Relaxed structures: Fm-3m LaH2(111) on Fm-3m Ca(111)

1 cell of LaH2(111) on 1 of Ca(111), with [01-1] along [10-1]; the film is strained by −1.7% and −1.7% in the plane and +0.8% along its normal. The learned potential PET-MAD placed the film on the substrate, for up to three pairs of terminations. DFT then relaxed up to 6 Å on each side of the interface, with the rest of the substrate held and the rest of the film rigid, and the same atoms of each slab alone.

The interface (4 Ca, 8 H and 4 La atoms), relaxed in r2SCAN+rVV10:
16
Lattice="3.928 0 0 -1.964 3.4017 0 0 0 38.4" pbc="T T F"
Ca -0.001 0.012 7.501
Ca 1.966 1.136 10.643
Ca 0.014 2.258 13.844
Ca -1.937 3.383 17.043
H -1.935 3.383 19.349
La 1.991 1.116 20.152
H 0.03 2.248 21.01
H 2.003 1.114 22.563
La 0.04 2.247 23.442
H -1.927 3.382 24.276
H 0.037 2.248 25.881
La -1.924 3.385 26.727
H 2 1.115 27.611
H -1.928 3.373 29.181
La 2.002 1.113 29.947
H 0.035 2.246 30.887

The slab of Fm-3m Ca(111) alone (4 Ca atoms), relaxed in r2SCAN+rVV10:
4
Lattice="3.928 0 0 -1.964 3.4017 0 0 0 23.04" pbc="T T F"
Ca -0.001 0.012 6.784
Ca 1.966 1.136 9.926
Ca 0.007 2.263 13.122
Ca -1.954 3.391 16.256

The strained slab of Fm-3m LaH2(111) alone (8 H and 4 La atoms), relaxed in r2SCAN+rVV10:
12
Lattice="3.928 0 0 -1.964 3.4017 0 0 0 25.6" pbc="T T F"
H -1.927 3.379 6.999
La 2.002 1.111 7.956
H 0.039 2.244 8.702
H 2.005 1.111 10.286
La 0.041 2.245 11.151
H -1.925 3.38 11.991
H 0.039 2.246 13.596
La -1.922 3.383 14.441
H 2.002 1.113 15.325
H -1.926 3.371 16.896
La 2.004 1.111 17.661
H 0.037 2.244 18.601
